Relaxed structures from a DFT study of the aqueous cleavage of the Si-N bond of Si(NH2)2F-NHSiH3 (a cluster model of silicon nitride) by F⁻; 4 further explicit waters

They can include metastable forms and fragments. Learned potentials proposed many of the starting structures.

The reactants' complex (2 F, 16 H, 3 N, 4 O and 2 Si atoms, charge -1, singlet), relaxed in B3LYP-D4 in a continuum of water:
27
pbc="F F F"
N 1.306 -0.657 -2.104
Si 0.477 0.746 -1.565
N -1.144 0.595 -2.095
F 1.172 2.083 -2.208
N 0.599 1.003 0.107
Si 1.57 2.124 1
F -1.053 -0.502 1.898
O -0.073 -2.932 -0.956
O -2.301 -1.355 -0.252
O -1.543 1.725 3.141
O 0.745 -2.438 1.736
H 1.292 -0.863 -3.104
H 0.567 -2.717 0.812
H -1.752 1.409 -2.004
H -1.311 0.148 -2.998
H 0.433 -2.198 -1.383
H 0.968 3.481 1.094
H 1.744 1.602 2.378
H 2.901 2.275 0.36
H -0.932 -2.506 -0.732
H 2.256 -0.787 -1.753
H -2.006 -0.68 -0.907
H -1.897 -1.039 0.6
H -1.344 0.862 2.682
H -0.757 1.905 3.678
H 0.094 -1.704 1.87
H -0.011 0.418 0.703

The products' complex (2 F, 16 H, 3 N, 4 O and 2 Si atoms, charge -1, singlet), relaxed in B3LYP-D4 in a continuum of water:
27
pbc="F F F"
N -1.603 -1.17 0.248
Si -1.02 -0.514 -1.271
N 0.673 -0.128 -1.498
F -0.697 -2.172 -1.82
N 0.177 2.096 1.648
Si 0.326 3.434 0.549
F -1.331 1.092 -0.725
O 0.966 -3.723 -0.253
O 0.544 -1.942 1.897
O 2.12 0.132 0.915
O -2.102 -0.288 -2.548
H -2.216 -0.563 0.789
H -0.558 1.427 1.411
H 0.872 0.845 -1.726
H 1.196 -0.736 -2.126
H 0.905 -3.181 0.566
H 0.984 2.997 -0.704
H 1.19 4.438 1.222
H -0.959 4.095 0.191
H 0.395 -3.234 -0.88
H -2.007 -2.104 0.206
H 1.218 -1.256 1.683
H -0.245 -1.634 1.368
H 1.663 -0.038 0.045
H 1.572 0.865 1.289
H -2.178 -1.067 -3.116
H 0.115 2.33 2.64

An intermediate (2 F, 16 H, 3 N, 4 O and 2 Si atoms, charge -1, singlet), relaxed in B3LYP-D4 in a continuum of water:
27
pbc="F F F"
N -0.108 1.334 -0.606
Si 1.476 0.154 -0.642
N 0.709 -0.794 -1.891
F 2.89 -0.847 -0.689
N 1.242 -0.224 1.034
Si 2.18 -1.32 1.973
F -2.456 0.042 0.301
O -1.373 -2.246 -0.521
O -1.374 0.654 2.59
O -3.709 0.993 -1.778
O 2.353 1.536 -1.054
H -0.281 1.772 -1.515
H -0.981 0.847 -0.327
H 0.048 -0.35 -2.526
H 1.309 -1.426 -2.418
H -1.833 -1.442 -0.178
H 3.6 -0.908 2.139
H 1.571 -1.365 3.331
H 2.192 -2.713 1.449
H -0.598 -1.859 -0.996
H 0.025 2.103 0.057
H -1.415 1.619 2.658
H -1.835 0.439 1.734
H -4.101 1.835 -1.506
H -3.254 0.649 -0.963
H 3.297 1.364 -1.177
H 0.427 0.153 1.522

An intermediate (2 F, 16 H, 3 N, 4 O and 2 Si atoms, charge -1, singlet), relaxed in B3LYP-D4 in a continuum of water:
27
pbc="F F F"
N 1.881 -0.621 -0.963
Si 0.383 0.128 -0.533
N 0.226 1.078 0.941
F 0.804 1.562 -1.428
N -1.028 -0.083 -1.571
Si -1.273 0.746 -3.068
F -2.076 -1.47 1.726
O 2.645 0.974 2.274
O -3.229 0.622 0.274
O 1.855 -1.729 2.534
O -0.072 -1.385 0.471
H 2.266 -1.392 -0.426
H -0.003 -2.211 -0.031
H 0.006 2.062 0.789
H -0.391 0.718 1.667
H 1.773 1.078 1.781
H -0.135 0.66 -4.024
H -2.447 0.113 -3.731
H -1.591 2.184 -2.876
H 2.543 1.502 3.079
H 2.611 -0.075 -1.41
H -2.517 0.542 -0.399
H -2.989 -0.083 0.907
H 1.169 -1.666 1.835
H 2.234 -0.823 2.552
H -1.164 -1.438 1.147
H -1.482 -0.994 -1.519

An intermediate (2 F, 16 H, 3 N, 4 O and 2 Si atoms, charge -1, singlet), relaxed in B3LYP-D4 in a continuum of water:
27
pbc="F F F"
N 0.852 -0.417 0.849
Si -0.555 -1.029 -0.166
N -0.15 0.234 -1.698
F -1.061 -2.178 1.03
N -1.685 0.282 0.488
Si -2.457 0.16 2.021
F -1.798 -1.621 -1.238
O 2.941 -1.036 -1.751
O -0.219 2.728 0.527
O 2.318 1.423 -0.281
O 0.583 -2.171 -0.915
H 1.473 -1.187 1.1
H 1.771 0.678 0.23
H -0.954 0.813 -1.949
H 0.625 0.873 -1.505
H 2.878 -0.152 -1.338
H -1.444 -0.011 3.094
H -3.46 -0.933 2.179
H -3.195 1.427 2.3
H 0.107 -0.293 -2.535
H 0.533 -0.022 1.734
H 0.154 -2.7 -1.6
H 3.036 1.685 0.315
H 0.681 2.465 0.256
H 2.102 -1.484 -1.468
H -2.351 0.596 -0.221
H -0.724 1.869 0.542

An intermediate (2 F, 16 H, 3 N, 4 O and 2 Si atoms, charge -1, singlet), relaxed in B3LYP-D4 in a continuum of water:
27
pbc="F F F"
N -0.979 -0.534 -0.792
Si 0.793 -0.323 -0.587
N 0.907 -1.442 0.986
F 2.509 -0.11 -0.466
N 0.963 0.767 -2.286
Si 0.504 2.498 -2.17
F 1.084 -1.704 -1.564
O -1.109 -1.23 2.988
O -1.346 1.304 2.352
O -2.29 -2.358 0.898
O 0.556 1.129 0.35
H -1.834 -1.743 0.256
H -1.248 -0.901 -1.704
H 1.81 -1.323 1.453
H 0.852 -2.431 0.725
H 0.167 -1.292 1.716
H 0.553 3.052 -3.547
H 1.496 3.203 -1.337
H -0.875 2.605 -1.662
H -0.697 1.314 1.612
H -1.527 0.31 -0.631
H -1.278 0.354 2.685
H 1.937 0.683 -2.6
H -1.911 -2.05 1.771
H -0.829 -1.557 3.854
H 1.379 1.479 0.716
H 0.412 0.3 -3.014

An intermediate (2 F, 16 H, 3 N, 4 O and 2 Si atoms, charge -1, singlet), relaxed in B3LYP-D4 in a continuum of water:
27
pbc="F F F"
N -0.004 -2.02 -0.231
Si -0.643 -0.683 0.828
N -1.615 0.813 1.804
F -1.314 -1.699 2.047
N -0.216 0.763 -0.659
Si -1.441 1.08 -1.91
F -2.164 -0.775 -0.041
O 2.977 -0.495 0.219
O 1.238 2.219 1.818
O 1.573 -1.262 -2.244
O 0.769 -0.276 1.58
H -0.744 -2.642 -0.56
H 0.934 -1.613 -1.513
H -2.629 0.688 1.774
H -1.333 0.79 2.786
H 2.682 -0.739 -0.679
H -2.648 1.645 -1.275
H -1.714 -0.157 -2.665
H -0.899 2.092 -2.856
H -1.423 1.763 1.476
H 0.646 -2.604 0.297
H 1.061 1.198 1.737
H 1.975 -2.049 -2.638
H 2.106 2.355 1.412
H 2.104 -0.434 0.747
H 0.651 0.424 -1.086
H 0.069 1.619 -0.168

An intermediate (2 F, 16 H, 3 N, 4 O and 2 Si atoms, charge -1, singlet), relaxed in B3LYP-D4 in a continuum of water:
27
pbc="F F F"
N -0.601 -1.765 -1.175
Si 0.825 -0.656 -0.825
N 0.881 -1.172 0.927
F 2.002 -1.797 -1.383
N -0.59 0.808 -0.36
Si -1.231 1.773 -1.712
F 0.718 0.007 -2.448
O -0.151 0.427 2.812
O 1.909 2.091 1.784
O -2.662 -1.349 0.483
O 2.061 0.561 -0.467
H -2.33 -1.555 1.37
H -0.325 -2.744 -1.077
H 1.846 -1.221 1.257
H 0.493 -2.105 1.066
H 0.207 -0.221 2.094
H -2.268 2.691 -1.169
H -1.875 0.883 -2.696
H -0.152 2.594 -2.295
H 2.01 1.556 0.955
H -0.929 -1.675 -2.137
H 1.206 1.609 2.273
H -1.358 0.331 0.13
H -1.878 -1.564 -0.149
H 0.052 0.003 3.659
H 2.297 1.068 -1.254
H -0.158 1.421 0.337
